Relaxed point defects in NaZr2Au3O6 (C2/m)

Each is one defect in a periodic cell, named by the atoms that it adds and removes. Nearby atoms may have rearranged, and its site needn't be the most stable one. Unless it was free, the lattice is the bulk crystal's, which may come from another functional.

Na in place of one O atom (Au15Na6O29Zr10, charge +2, atomic moments summing to 0.7 μB), loosely relaxed in r2SCAN:
60
Lattice="7.7091 0 -6.1755 0 9.9936 0 6.7364 4.9968 6.1649" pbc="T T T"
Zr 7.712 6.662 -6.128
O 6.663 1.899 -5.056
O 7 4.99 -5.093
O 6.635 8.132 -5.078
Na 7.847 10.007 -4.483
Au 10.466 9.971 -3.61
Au 9.635 3.073 -3.095
Au 6.779 4.999 -3.064
Au 3.885 6.738 -3.082
Au 9.688 6.931 -3.083
Au 6.651 1.982 -3.01
Au 6.631 8.027 -3.031
Au 3.775 9.978 -2.976
O 9.776 3.111 -1.075
O 4.015 3.24 -1.052
O 12.13 5.025 -1.078
O 9.828 6.872 -1.065
O 12.668 8.052 -1.057
O 9.431 10.019 -1.12
O 12.676 11.893 -1.072
O 6.578 5.008 -1.032
O 4.026 6.755 -1.043
O 6.817 8.123 -1.029
O 6.84 11.834 -1.013
O 3.5 9.987 -0.909
Zr 8.715 8.392 -0.17
Zr 2.996 1.815 -0.081
Na 8.745 4.992 -0.052
Zr 3.001 8.176 -0.075
Na 11.575 9.999 -0.064
Na 2.911 5 0.037
Zr 8.717 11.586 -0.037
Zr 11.541 13.325 0.013
Zr 5.899 3.358 0.054
Zr 5.901 6.634 0.125
Na 5.797 9.989 0.09
Zr 11.544 6.669 0.159
O 7.72 6.85 1.034
O 10.477 8.207 1.042
O 4.755 11.896 1.05
O 1.823 3.092 1.062
O 7.681 3.15 1.065
O 5.03 4.981 1.094
O 1.843 6.882 1.074
O 4.764 8.098 1.062
O 7.961 9.96 1.059
O 10.505 11.821 1.058
O 10.855 4.974 1.168
Au 7.84 6.913 3.043
Au 4.558 5 3.06
Au 4.884 8.107 3.092
Au 10.598 8.275 3.069
Au 7.734 9.99 3.082
Au 4.868 11.853 3.073
Au 7.821 13.078 3.077
Na 6.678 5.019 4.851
O 7.876 6.891 5.091
O 7.485 10.018 5.114
O 7.865 13.118 5.129
Zr 6.74 8.343 6.135

Na in place of one O atom (Au15Na6O29Zr10, charge -2, atomic moments summing to 0.8 μB), loosely relaxed in r2SCAN:
60
Lattice="7.7091 0 -6.1755 0 9.9936 0 6.7364 4.9968 6.1649" pbc="T T T"
O 6.637 8.334 -5.21
O 6.627 1.787 -5.099
O 6.97 5.001 -5.06
Au 9.661 3.139 -3.18
Au 6.796 8.245 -3.221
Au 6.799 1.925 -3.112
Au 6.771 5.011 -3.058
Au 9.479 6.739 -3.049
Au 10.925 10.501 -3
Au 3.821 3.404 -2.254
O 3.256 9.856 -1.331
O 12.25 5.129 -1.178
O 6.983 8.173 -1.229
O 6.967 2.024 -1.11
O 9.701 3.201 -1.131
O 6.547 5.003 -1.069
O 3.783 6.787 -1.079
Na 5.597 10.081 -1.127
O 9.646 6.833 -1.035
O 9.352 10.026 -1.016
O 12.607 8.212 -0.917
O 12.568 11.754 -0.867
Zr 5.727 6.8 -0.28
Zr 2.722 1.552 -0.233
Zr 11.567 13.376 -0.193
Na 8.624 5.035 -0.014
Zr 11.497 6.774 0.043
Zr 14.374 8.34 0.018
Zr 8.699 8.404 0.047
Zr 8.706 11.655 -0.048
Zr 14.36 11.683 0.003
Zr 5.776 3.382 0.09
Na 2.815 5.03 0.101
Zr 2.838 8.358 0.125
Na 11.525 10.013 0.126
O 4.669 11.71 0.267
O 4.852 8.47 0.531
O 10.786 4.997 0.942
O 4.995 5.184 0.949
O 1.989 10.045 0.851
O 1.853 3.07 0.956
O 7.432 6.955 0.976
O 10.48 11.976 1.028
O 7.586 3.199 1.052
O 1.749 6.842 1.103
O 10.434 8.153 1.061
O 7.95 10.073 1.166
Na 5.662 10.154 1.699
Au 10.333 4.935 2.879
Au 4.845 12.598 2.924
Au 4.788 5.289 2.976
Au 7.504 6.902 2.983
Au 4.179 8.005 3.01
Au 10.524 11.818 3.061
Au 7.644 13.149 3.084
Au 7.956 9.998 3.216
O 7.612 6.893 4.994
O 7.775 13.052 5.101
O 7.48 10.003 5.185
Na 6.672 5.03 6.021

Na in place of one O atom (Au15Na6O29Zr10, charge -4, atomic moments summing to 0.8 μB), loosely relaxed in r2SCAN:
60
Lattice="7.7091 0 -6.1755 0 9.9936 0 6.7364 4.9968 6.1649" pbc="T T T"
O 6.673 8.287 -5.194
O 6.651 1.746 -5.11
O 6.948 4.999 -5.101
Au 6.854 8.215 -3.219
Au 6.84 1.872 -3.126
Au 9.652 3.27 -3.137
Au 6.846 4.991 -3.094
Au 11.009 10.779 -3.099
Au 9.48 6.581 -3.044
Au 3.841 3.322 -2.279
O 7.054 8.127 -1.243
O 3.23 9.86 -1.241
Na 5.605 10.057 -1.152
O 6.996 1.959 -1.129
O 9.709 3.21 -1.066
O 6.688 4.989 -1.106
O 3.736 6.807 -1.054
O 12.253 5.056 -1.007
O 9.642 6.761 -0.996
O 9.377 9.991 -0.966
O 12.575 8.205 -0.884
O 12.554 11.776 -0.875
Zr 5.72 6.77 -0.299
Zr 2.714 1.537 -0.103
Zr 14.372 11.675 -0.06
Zr 11.573 13.372 -0.11
Zr 5.802 3.393 0.038
Na 2.795 5.011 0.038
Zr 11.505 6.713 0.014
Zr 14.347 8.32 0.014
Zr 8.719 11.63 -0.049
Na 8.643 5.013 0.067
Zr 8.714 8.361 0.066
Na 11.515 9.996 0.108
O 4.694 1.736 0.236
Zr 2.877 8.339 0.254
O 4.936 8.504 0.395
O 4.94 5.104 0.663
O 1.893 10.011 0.876
O 1.816 3.129 0.977
O 7.598 3.165 1.037
O 10.752 4.988 1.042
O 7.422 6.909 0.983
O 1.712 6.76 1.083
O 10.435 8.102 1.091
O 7.915 10.045 1.15
O 10.474 11.922 1.067
Na 5.631 10.209 1.689
Au 4.867 2.973 2.881
Au 4.691 5.666 2.902
Au 10.289 4.941 2.969
Au 7.497 6.857 2.995
Au 3.955 8.255 2.984
Au 10.505 11.81 3.094
Au 7.682 13.151 3.084
Au 7.929 9.954 3.187
O 7.631 6.89 5.012
O 7.463 9.968 5.147
O 7.817 13.049 5.109
Na 6.672 4.987 5.954

Na in place of one Zr atom (Au15Na6O30Zr9, charge -3), loosely relaxed in r2SCAN:
60
Lattice="7.7091 0 -6.1755 0 9.9936 0 6.7364 4.9968 6.1649" pbc="T T T"
Na 7.712 0.072 -6.166
Zr 7.713 6.597 -6.14
O 6.634 8.252 -5.137
O 6.528 1.695 -5.032
O 6.877 5.186 -5.034
Au 6.739 1.74 -3.057
Au 3.85 3.214 -3.075
Au 9.682 3.204 -3.066
Au 6.703 5.046 -3.061
Au 9.608 6.802 -3.071
Au 6.731 8.265 -3.11
Au 3.866 9.969 -3.089
Au 9.657 9.983 -3.088
O 4.008 3.161 -1.051
O 12.254 5 -1.088
O 3.941 6.795 -1.067
O 12.399 8.118 -1.138
O 6.829 8.16 -1.071
O 3.722 9.963 -1.055
O 9.398 9.99 -1.068
O 12.615 11.875 -1.072
O 9.718 3.149 -1.03
O 6.528 4.959 -1.035
O 9.657 6.805 -1.034
O 6.872 11.847 -1.026
Zr 2.881 8.353 -0.067
Zr 2.819 1.71 0.006
Na 2.827 4.976 0.033
Na 8.666 4.985 -0.005
Zr 5.766 6.652 -0.046
Zr 11.626 6.712 0.03
Zr 8.672 8.299 -0.021
Na 5.785 9.986 0.003
Na 11.618 9.969 -0.032
Zr 8.684 11.652 0.008
Zr 11.574 13.354 0.004
Zr 5.77 3.304 0.053
O 10.744 4.964 1.046
O 7.562 6.841 1.023
O 4.729 8.123 1.009
O 7.923 9.978 1.037
O 4.778 11.785 1.042
O 10.505 11.808 1.036
O 2.017 3.137 1.122
O 7.626 3.153 1.07
O 5.039 5.003 1.061
O 1.845 6.892 1.072
O 10.447 8.178 1.061
O 2.199 9.97 1.074
Au 7.734 6.703 3.047
Au 4.732 8.185 3.045
Au 4.782 5.006 3.076
Au 7.752 10.072 3.064
Au 10.605 11.741 3.064
Au 4.848 11.779 3.073
Au 7.714 13.248 3.103
O 7.949 6.651 5.023
O 7.563 10.214 5.041
O 7.809 13.239 5.129
Na 6.742 8.333 6.088

Zr in place of one O atom (Au15Na5O29Zr11, charge +2), loosely relaxed in r2SCAN:
60
Lattice="7.7091 0 -6.1755 0 9.9936 0 6.7364 4.9968 6.1649" pbc="T T T"
Na 7.734 9.956 -5.96
O 7.008 4.957 -5.102
O 6.692 8.058 -5.139
O 6.666 1.823 -5.045
Au 6.719 4.985 -3.085
Au 9.665 6.724 -3.058
Au 4.066 6.968 -3.077
Au 6.86 8.119 -3.132
Au 9.652 10.008 -3.056
Au 6.859 1.768 -3.024
Au 9.462 3.013 -2.934
Au 4.207 2.516 -2.611
Na 2.891 4.907 -1.835
O 6.935 8.086 -1.111
O 12.641 11.803 -1.123
O 9.697 3.092 -0.964
O 6.505 5.043 -1.039
O 9.78 6.793 -1.047
O 4.053 6.905 -1.031
O 12.53 8.074 -0.998
O 3.609 9.854 -1.021
O 9.413 10.08 -1.02
O 6.976 11.854 -0.994
O 12.412 5.018 -0.942
Na 5.844 9.957 -0.343
Zr 5.809 3.358 -0.187
O 3.681 3.659 -0.183
Zr 2.879 1.628 -0.148
Zr 14.321 8.293 -0.055
Zr 11.616 13.257 -0.128
Na 8.682 4.986 0.028
Zr 5.885 6.763 0.045
Zr 8.781 8.35 -0.041
Na 11.536 9.98 0.027
Zr 2.931 8.278 0.121
Zr 11.502 6.634 0.247
Zr 8.674 11.659 0.274
O 7.793 9.935 0.993
O 7.507 3.223 1.095
O 10.793 4.872 1.071
O 2.066 6.394 1.058
O 7.672 6.89 1.092
O 4.76 8.144 1.124
O 10.461 8.149 1.078
O 2.193 10.007 1.082
O 10.578 11.849 1.09
O 1.687 3.117 1.206
O 5.163 5.097 1.248
Zr 3.115 4.633 1.47
Au 4.752 11.806 2.069
Au 7.288 9.965 2.94
Au 7.798 6.816 3.114
Au 7.688 13.16 3.136
Au 10.509 14.812 3.087
Au 4.78 8.186 3.151
Au 5.168 5.08 3.299
O 7.338 9.89 4.986
O 7.798 6.807 5.162
O 7.898 13.024 5.188
Zr 6.632 11.585 6.021

Zr in place of one O atom (Au15Na5O29Zr11, charge +4), loosely relaxed in r2SCAN:
60
Lattice="7.7091 0 -6.1755 0 9.9936 0 6.7364 4.9968 6.1649" pbc="T T T"
Zr 7.654 6.662 -6.009
O 6.652 1.902 -5.124
O 6.917 4.939 -5.121
O 6.582 8.175 -5.092
Au 10.023 9.961 -4.013
Au 6.813 1.992 -3.129
Au 9.594 3.156 -3.09
Au 6.725 4.984 -3.104
Au 9.641 6.825 -3.058
Au 6.792 7.981 -3.108
Au 3.763 3.205 -3.006
Au 3.788 6.787 -3.007
Na 5.732 9.99 -1.633
O 9.71 3.12 -1.068
O 6.554 5.03 -1.071
O 6.802 8.062 -1.075
O 6.845 11.862 -1.097
O 3.919 3.158 -0.961
O 12.167 5.039 -0.993
O 3.972 6.791 -0.965
O 9.768 6.828 -1.038
O 12.495 8.106 -1.008
O 12.59 11.868 -0.991
O 3.495 10.018 -0.937
O 9.32 10.007 -0.95
Zr 8.677 8.304 -0.159
Zr 5.833 3.378 -0.103
Zr 2.805 8.231 -0.147
Zr 2.8 1.763 0.033
Na 8.659 4.99 -0.013
Na 14.326 5.003 -0.045
Na 11.479 9.995 0.043
Zr 8.682 11.662 -0.025
Zr 5.828 6.589 0.08
Zr 11.484 13.347 0.052
Na 2.887 4.997 0.213
Zr 11.487 6.655 0.247
O 7.505 3.092 1.091
O 1.728 3.173 1.071
O 5.093 4.946 1.141
O 10.674 4.963 1.148
O 1.824 6.868 1.097
O 7.57 6.914 1.105
O 4.784 8.227 1.102
O 10.347 8.161 1.136
O 7.593 9.984 1.118
O 4.809 11.777 1.112
O 10.4 11.868 1.134
Zr 5.637 9.995 1.619
Au 10.167 4.977 3.123
Au 7.674 6.777 3.116
Au 7.625 13.193 3.113
Au 4.776 4.994 3.166
Au 4.651 7.982 3.187
Au 7.863 10.03 3.2
Au 4.691 12.012 3.203
O 7.788 6.775 5.149
O 7.536 10.057 5.176
O 7.717 13.156 5.158
Zr 6.675 8.345 6.048

Zr in place of one O atom (Au15Na5O29Zr11, charge -2), loosely relaxed in r2SCAN:
60
Lattice="7.7091 0 -6.1755 0 9.9936 0 6.7364 4.9968 6.1649" pbc="T T T"
Na 7.662 9.984 -6.136
Zr 7.867 3.385 -5.906
O 6.676 1.831 -5.12
O 6.927 5.056 -5.049
O 6.706 8.235 -4.97
Au 9.084 3.416 -3.158
Au 9.739 10.278 -3.187
Au 6.831 1.589 -3.127
Au 9.66 6.711 -3.133
Au 3.919 9.941 -3.086
Au 6.801 5.163 -3.035
Au 3.944 6.874 -2.971
Au 4.021 3.015 -2.872
Au 6.744 8.246 -2.94
O 9.736 6.806 -1.122
O 3.749 9.745 -1.112
O 9.41 10.098 -1.089
O 6.983 11.566 -1.123
Na 2.825 5.068 -0.994
O 6.744 5.18 -1.024
O 4.016 6.97 -0.958
O 12.266 4.987 -0.944
O 6.733 8.09 -0.912
O 12.743 8.245 -0.924
O 9.691 3.198 -0.788
O 12.545 11.911 -0.819
Zr 2.819 1.525 -0.727
Zr 5.913 3.307 -0.747
Zr 11.576 6.731 -0.058
Zr 8.68 8.358 -0.149
Zr 14.345 11.722 -0.001
Na 11.552 10.02 0.057
Zr 11.525 13.393 0.074
Na 8.691 5.034 0.171
Zr 2.849 8.317 0.151
Na 5.744 10.003 0.193
Zr 8.696 11.682 0.174
O 4.553 2.103 0.272
O 2.29 3.3 0.293
O 4.665 4.653 0.294
Zr 5.701 6.532 0.298
O 7.326 3.125 0.894
O 10.433 8.144 0.943
O 2.185 10.186 0.854
O 1.794 6.781 1.032
O 10.806 5.139 1.119
O 7.661 6.885 1.073
O 7.955 9.925 1.098
O 4.654 8.155 1.189
O 10.506 11.785 1.203
Zr 3.809 3.425 1.706
Au 5.229 5.46 2.997
Au 4.826 11.199 2.977
Au 7.374 13.166 3.009
Au 7.702 6.843 3.083
Au 7.513 9.988 3.078
Au 4.814 8.302 3.227
O 7.551 6.773 5.097
O 7.284 10.002 5.11
O 7.806 13.108 5.081

Zr in place of one O atom (Au15Na5O29Zr11, charge -4), loosely relaxed in r2SCAN:
60
Lattice="7.7091 0 -6.1755 0 9.9936 0 6.7364 4.9968 6.1649" pbc="T T T"
Zr 7.879 3.394 -5.891
O 6.718 1.799 -5.16
O 6.857 5.05 -5.102
O 6.771 8.246 -4.952
Au 6.867 1.578 -3.168
Au 10.088 11.201 -3.178
Au 8.964 3.718 -3.137
Au 6.637 5.18 -3.085
Au 9.702 6.641 -3.123
Au 3.969 9.957 -3.057
Au 3.95 6.775 -3.023
Au 6.785 8.233 -2.921
Au 3.981 2.978 -2.778
O 6.902 11.472 -1.172
O 6.655 5.196 -1.06
O 9.752 6.805 -1.105
O 3.903 9.764 -1.082
O 9.382 9.975 -1.072
O 4.081 6.894 -1.022
Na 2.865 5.017 -0.907
O 12.236 4.964 -0.9
O 6.775 8.082 -0.892
O 12.748 8.229 -0.939
O 9.8 3.221 -0.808
O 12.532 11.925 -0.755
Zr 5.945 3.277 -0.637
Zr 2.82 1.468 -0.528
Zr 11.585 6.727 -0.052
Zr 8.713 8.366 -0.077
Zr 2.831 8.264 0.001
Na 11.536 10.005 -0.037
Zr 8.728 11.647 -0.032
Zr 14.376 11.725 -0.03
Na 8.696 5.019 0.075
Na 5.787 9.973 0.223
Zr 11.537 13.381 0.19
Zr 5.712 6.537 0.299
O 4.588 2.094 0.397
O 2.292 3.297 0.38
O 4.68 4.641 0.389
O 7.473 3.143 0.641
O 2.041 10.004 0.615
O 1.832 6.744 1.044
O 10.475 8.125 0.975
O 10.773 5.161 1.145
O 7.662 6.817 1.076
O 4.64 8.137 1.138
O 7.995 9.977 1.113
O 10.455 11.741 1.171
Zr 3.79 3.433 1.861
Au 5.131 5.633 3.045
Au 4.999 10.962 3.028
Au 7.74 6.831 3.084
Au 7.631 9.97 3.104
Au 6.37 13.228 3.063
Au 4.782 8.29 3.196
O 7.588 6.843 5.087
O 7.34 9.971 5.14
O 7.858 12.977 5.067
Na 6.677 4.958 6.037

Zr in place of one O atom (Au15Na5O29Zr11, charge +3, atomic moments summing to 0.7 μB), loosely relaxed in r2SCAN:
60
Lattice="7.7091 0 -6.1755 0 9.9936 0 6.7364 4.9968 6.1649" pbc="T T T"
Zr 7.646 6.659 -5.999
O 6.665 1.879 -5.126
O 6.901 4.937 -5.109
O 6.595 8.214 -5.095
Au 10.016 9.953 -4.014
Au 6.815 1.96 -3.136
Au 9.587 3.155 -3.082
Au 6.711 4.982 -3.095
Au 6.798 8.012 -3.118
Au 3.765 3.22 -3.011
Au 3.795 6.783 -3.012
Au 9.639 6.825 -3.047
Na 5.704 9.981 -1.547
O 9.702 3.124 -1.057
O 6.544 5.03 -1.064
O 6.829 8.02 -1.094
O 6.874 11.89 -1.114
O 3.911 3.159 -0.97
O 12.175 5.047 -0.998
O 3.969 6.783 -0.969
O 9.768 6.831 -1.026
O 12.497 8.103 -0.985
O 3.386 10.021 -0.982
O 9.323 10.013 -0.969
O 12.595 11.855 -0.956
Zr 8.677 8.319 -0.152
Zr 5.823 3.366 -0.104
Na 14.338 5.006 -0.059
Zr 2.808 8.225 -0.138
Na 8.656 4.991 -0.016
Na 11.484 9.998 0.009
Zr 8.681 11.65 -0.004
Zr 11.498 13.345 0.027
Zr 2.806 1.763 0.053
Zr 5.821 6.597 0.095
Na 2.884 4.993 0.216
Zr 11.496 6.661 0.249
O 7.496 3.083 1.095
O 1.722 3.17 1.08
O 5.089 4.942 1.134
O 10.681 4.959 1.138
O 1.824 6.867 1.109
O 7.573 6.916 1.106
O 4.773 8.229 1.074
O 10.359 8.173 1.131
O 7.654 9.977 1.117
O 4.794 11.79 1.086
O 10.416 11.87 1.126
Zr 5.661 10.004 1.569
Au 10.161 4.979 3.101
Au 7.666 6.796 3.12
Au 7.612 13.166 3.12
Au 4.78 4.993 3.159
Au 4.644 7.972 3.179
Au 7.899 10.024 3.22
Au 4.675 12.02 3.204
O 7.788 6.796 5.152
O 7.552 10.061 5.218
O 7.713 13.138 5.162
Zr 6.668 8.354 6.039

Zr in place of one O atom (Au15Na5O29Zr11, charge +1, atomic moments summing to 0.7 μB), loosely relaxed in r2SCAN:
60
Lattice="7.7091 0 -6.1755 0 9.9936 0 6.7364 4.9968 6.1649" pbc="T T T"
Na 7.731 9.961 -5.98
O 7.009 4.959 -5.109
O 6.687 8.064 -5.135
O 6.683 1.829 -5.043
Au 6.731 4.982 -3.09
Au 4.056 6.948 -3.07
Au 6.85 8.127 -3.126
Au 9.646 10.025 -3.051
Au 6.886 1.776 -3.018
Au 9.644 6.78 -3.027
Au 9.523 3.04 -2.948
Au 4.222 2.5 -2.642
Na 2.9 4.858 -1.833
O 6.93 8.094 -1.105
O 12.641 11.805 -1.12
O 6.51 5.031 -1.047
O 9.785 6.778 -0.998
O 4.027 6.895 -1.024
O 12.528 8.064 -0.993
O 3.612 9.846 -1.013
O 9.417 10.076 -1.013
O 6.99 11.844 -0.978
O 9.693 3.082 -0.944
O 12.418 5.03 -0.906
Na 5.845 9.958 -0.32
Zr 2.891 1.632 -0.155
Zr 5.823 3.342 -0.165
O 3.736 3.572 -0.191
Zr 14.333 8.29 -0.06
Zr 11.612 13.267 -0.145
Na 8.685 4.981 0.017
Zr 5.874 6.746 0.034
Zr 8.786 8.344 -0.025
Na 11.55 9.98 0.007
Zr 2.915 8.29 0.144
Zr 11.503 6.632 0.273
Zr 8.691 11.659 0.284
O 7.805 9.929 0.998
O 7.529 3.232 1.102
O 10.78 4.863 1.078
O 1.991 6.482 1.064
O 7.667 6.878 1.08
O 4.754 8.128 1.123
O 10.475 8.184 1.081
O 2.173 10.01 1.083
O 10.601 11.835 1.094
O 1.689 3.146 1.163
O 5.145 5.106 1.217
Zr 3.056 4.722 1.369
Au 4.787 11.715 2.053
Au 7.282 9.973 2.941
Au 7.782 6.803 3.107
Au 7.691 13.182 3.139
Au 10.503 14.796 3.095
Au 4.778 8.166 3.154
Au 5.096 5.06 3.292
O 7.338 9.903 4.985
O 7.798 6.801 5.156
O 7.888 13.048 5.185
Zr 6.636 11.599 6.025

Zr in place of one O atom (Au15Na5O29Zr11, charge -1, atomic moments summing to 0.7 μB), loosely relaxed in r2SCAN:
60
Lattice="7.7091 0 -6.1755 0 9.9936 0 6.7364 4.9968 6.1649" pbc="T T T"
Na 7.658 9.984 -6.127
Zr 7.859 3.395 -5.912
O 6.681 1.842 -5.118
O 6.933 5.08 -5.063
O 6.665 8.181 -5.018
Au 9.685 10.228 -3.167
Au 6.839 1.611 -3.125
Au 9.088 3.419 -3.141
Au 9.648 6.716 -3.136
Au 3.905 9.929 -3.089
Au 6.779 5.153 -3.038
Au 3.952 6.893 -2.992
Au 6.737 8.197 -2.979
Au 4.04 2.942 -2.812
Na 2.835 5.069 -1.07
O 9.749 6.813 -1.123
O 3.735 9.765 -1.104
O 9.414 10.084 -1.085
O 6.98 11.587 -1.116
O 12.271 4.994 -0.966
O 6.747 5.138 -1.011
O 4.021 6.994 -0.97
O 12.557 11.927 -0.956
O 6.769 8.064 -0.947
O 12.737 8.244 -0.934
O 9.675 3.189 -0.785
Zr 2.825 1.542 -0.664
Zr 5.913 3.293 -0.685
Zr 11.58 6.721 -0.052
Zr 8.697 8.342 -0.117
Zr 14.367 11.726 -0.044
Zr 11.517 13.399 0.036
Na 5.77 9.971 0.085
Na 11.556 10.004 0.081
Na 8.689 5.025 0.196
Zr 2.863 8.313 0.162
Zr 8.704 11.668 0.176
O 2.287 3.359 0.288
O 4.642 4.687 0.276
Zr 5.718 6.56 0.261
O 4.559 2.102 0.447
O 7.328 3.107 0.936
O 2.196 10.183 0.905
O 1.775 6.788 1.022
O 10.434 8.111 0.987
O 10.82 5.107 1.112
O 7.658 6.889 1.079
O 7.924 9.924 1.08
O 4.679 8.183 1.181
O 10.53 11.776 1.178
Zr 3.749 3.531 1.709
Au 5.241 5.467 2.974
Au 7.46 13.171 3.016
Au 7.723 6.854 3.089
Au 7.486 9.975 3.05
Au 4.722 11.224 3.106
Au 4.815 8.31 3.219
O 7.571 6.766 5.105
O 7.265 10.006 5.079
O 7.825 13.138 5.074

Zr in place of one O atom (Au15Na5O29Zr11, charge -3, atomic moments summing to 0.8 μB), loosely relaxed in r2SCAN:
60
Lattice="7.7091 0 -6.1755 0 9.9936 0 6.7364 4.9968 6.1649" pbc="T T T"
Zr 7.874 3.387 -5.934
O 6.71 1.827 -5.159
O 6.878 5.033 -5.096
O 6.756 8.245 -4.948
Au 6.87 1.599 -3.168
Au 8.993 3.723 -3.135
Au 6.672 5.176 -3.085
Au 9.692 6.646 -3.118
Au 3.971 9.945 -3.068
Au 10.06 11.24 -3.145
Au 3.962 6.785 -3.015
Au 6.773 8.231 -2.922
Au 4.015 2.992 -2.795
O 6.92 11.489 -1.172
O 6.663 5.181 -1.064
O 9.748 6.803 -1.106
O 3.899 9.753 -1.098
O 9.384 9.997 -1.058
O 4.075 6.908 -1.011
O 12.739 8.218 -0.973
Na 2.875 5.014 -0.931
O 12.25 4.97 -0.902
O 6.769 8.079 -0.897
O 9.773 3.221 -0.791
O 12.543 11.917 -0.768
Zr 2.827 1.468 -0.607
Zr 5.955 3.269 -0.634
Zr 8.714 8.368 -0.087
Zr 11.577 6.718 -0.041
Zr 2.819 8.276 0.006
Na 11.539 10.003 -0.028
Zr 8.726 11.647 0.014
Zr 14.374 11.733 -0.004
Na 8.691 5.016 0.102
Na 5.775 9.969 0.196
Zr 11.536 13.378 0.161
Zr 5.722 6.548 0.279
O 4.574 2.078 0.398
O 2.284 3.279 0.367
O 4.681 4.65 0.402
O 2.098 10.054 0.647
O 7.446 3.131 0.691
O 10.47 8.129 0.973
O 10.776 5.151 1.137
O 1.832 6.753 1.052
O 7.665 6.829 1.067
O 7.969 9.967 1.121
O 4.632 8.125 1.156
O 10.473 11.74 1.178
Zr 3.794 3.418 1.805
Au 4.984 10.915 3.033
Au 5.171 5.613 3.06
Au 7.747 6.831 3.069
Au 7.612 9.974 3.102
Au 6.334 13.218 3.08
Au 4.772 8.246 3.181
O 7.581 6.821 5.069
O 7.337 9.986 5.126
O 7.839 13.006 5.083
Na 6.688 4.976 6.109

Zr in place of one Na atom (Au15Na4O30Zr11, charge +3), loosely relaxed in r2SCAN:
60
Lattice="7.7091 0 -6.1755 0 9.9936 0 6.7364 4.9968 6.1649" pbc="T T T"
Zr 7.711 0.004 -6.166
Zr 7.697 3.385 -6.045
O 6.753 1.615 -5.162
O 6.794 8.34 -5.19
O 6.968 5.071 -5.117
Au 9.629 6.806 -3.156
Au 3.858 0.002 -3.092
Au 6.779 1.715 -3.097
Au 9.642 3.179 -3.107
Au 6.726 5.026 -3.089
Au 3.871 6.803 -3.065
Au 6.781 8.264 -3.115
Au 9.528 9.997 -3.124
O 3.961 3.165 -1.084
O 9.786 3.163 -1.069
O 6.49 5.001 -1.069
O 9.737 6.821 -1.111
O 6.848 8.124 -1.076
O 9.399 9.997 -1.093
O 6.84 11.857 -1.068
O 12.559 4.981 -1.001
O 3.943 6.863 -1.034
O 12.684 8.138 -0.999
O 3.601 9.971 -1.049
O 12.613 11.879 -1.039
Zr 2.957 1.71 -0.079
Zr 11.481 6.687 -0.078
Zr 5.796 3.342 0.011
Na 2.916 4.998 0.034
Na 8.653 4.997 -0.017
Zr 5.797 6.653 0.016
Zr 8.652 8.343 -0.029
Na 5.796 9.999 0.005
Na 11.533 9.996 -0.044
Zr 8.653 11.653 -0.027
Zr 2.971 8.304 0.05
Zr 11.493 13.29 0.059
O 1.837 3.115 1.024
O 10.85 5.025 1.031
O 1.767 6.86 0.981
O 10.509 8.125 1.014
O 1.901 10.013 0.984
O 7.61 3.138 1.053
O 5.052 4.997 1.078
O 7.601 6.872 1.063
O 4.709 8.175 1.094
O 7.96 9.995 1.054
O 4.663 11.834 1.053
O 10.49 11.832 1.064
Au 10.584 8.187 3.046
Au 4.928 4.994 3.108
Au 7.673 6.729 3.101
Au 4.822 8.189 3.138
Au 7.728 9.967 3.073
Au 4.81 11.814 3.091
Au 7.673 13.28 3.083
O 7.484 9.924 5.1
O 7.693 13.387 5.15
O 7.655 6.651 5.177
Zr 6.755 11.609 6.026

Zr in place of one Na atom (Au15Na4O30Zr11, charge +2, atomic moments summing to 0.7 μB), loosely relaxed in r2SCAN:
60
Lattice="7.7091 0 -6.1755 0 9.9936 0 6.7364 4.9968 6.1649" pbc="T T T"
Zr 7.712 9.994 -6.168
Zr 7.693 3.388 -5.931
O 6.801 8.306 -5.225
O 6.707 1.66 -5.129
O 6.978 5.128 -5.114
Au 9.614 6.789 -3.173
Au 6.788 1.755 -3.084
Au 9.673 3.222 -3.097
Au 6.75 5.064 -3.089
Au 3.86 6.819 -3.053
Au 6.808 8.258 -3.139
Au 9.596 10.045 -3.099
O 3.974 3.167 -1.097
O 9.778 3.168 -1.052
O 6.5 5.004 -1.07
O 9.737 6.83 -1.126
O 6.863 8.126 -1.091
O 3.6 9.968 -1.055
O 9.413 9.986 -1.067
O 12.569 11.842 -1.053
O 6.843 11.852 -1.057
O 12.489 4.953 -1.034
O 3.94 6.884 -1.024
O 12.718 8.15 -0.977
Zr 2.949 1.707 -0.097
Zr 11.52 6.668 -0.116
Zr 5.793 3.348 0.021
Na 2.911 5.005 0.008
Na 8.659 5.008 -0.004
Zr 5.787 6.673 -0.004
Zr 8.665 8.321 -0.009
Na 5.79 9.985 -0.009
Na 11.54 9.99 -0.022
Zr 8.659 11.645 -0.033
Zr 2.932 8.326 0.093
Zr 11.502 13.288 0.067
O 7.609 3.143 1.043
O 1.884 3.151 1.032
O 10.853 5.024 1.033
O 1.735 6.846 0.961
O 10.515 8.108 1.007
O 1.97 10.042 1.019
O 4.668 11.825 1.032
O 5.037 5.009 1.053
O 7.589 6.867 1.079
O 4.712 8.164 1.109
O 7.951 9.989 1.056
O 10.481 11.832 1.079
Au 10.594 8.179 3.035
Au 4.861 4.95 3.084
Au 10.594 4.998 3.071
Au 7.64 6.735 3.127
Au 7.699 9.931 3.075
Au 4.775 11.773 3.075
Au 7.659 13.249 3.071
Au 4.835 8.209 3.157
O 7.474 9.867 5.099
O 7.741 13.337 5.117
O 7.646 6.682 5.212
Zr 6.758 11.607 5.917
